Sn2PbHg3As4 (P-42m)

This crystal was modelled from Pb3Hg3As4 (P-43m; itself a randomly generated crystal) by replacing 66.7% of the Pb by Sn in an ordered pattern.

Method
The geometry is from LDA (Quantum ESPRESSO, 90 Ry cutoff) under symmetry constraints. Values from the machine-learned potential MACE-MPA-0 and PBE+D3(BJ) (VASP) follow a separate relaxation.

Computing times, on virtual CPUs of a shared server
Method | k-points | One run
LDA (Quantum ESPRESSO) | 5×5×5 | 2.9 min on 8 CPUs
PBE+D3(BJ) (VASP) | 5×5×5 | not given
r2SCAN (GPAW) | 5×5×5 | not given
HSE06+D3(BJ) (VASP) | 3×3×3 | not given
MACE-MPA-0 | n/a | under 1 s on 1 CPU
One run is the wall time to compute the 10-atom cell from scratch, at fixed geometry with those k-points, plus any analysis of its bands, orbitals and charges, which differs between methods.

Properties
Property | Method and value
Formation energy (eV/atom) | LDA gives 0.194, MACE-MPA-0 gives 0.196, PBE+D3(BJ) gives 0.220
Volume per atom (Å³) | LDA gives 27.74, MACE-MPA-0 gives 30.75, PBE+D3(BJ) gives 29.30

It has no band gap in LDA.

Stability
At 0 K, local-orbital LDA in the program CP2K finds a vibration that is very soft or unstable. In LDA it is unstable against its elements.

Structure
The crystal is tetragonal, P-42m (No. 111), with a = 6.537 Å, c = 6.492 Å. Its sites are As 4n (0.236, 0.236, 0.251); Hg 2e (0, 1/2, 0), 1c (0, 0, 1/2); Pb 1d (1/2, 1/2, 0); Sn 2f (0, 1/2, 1/2).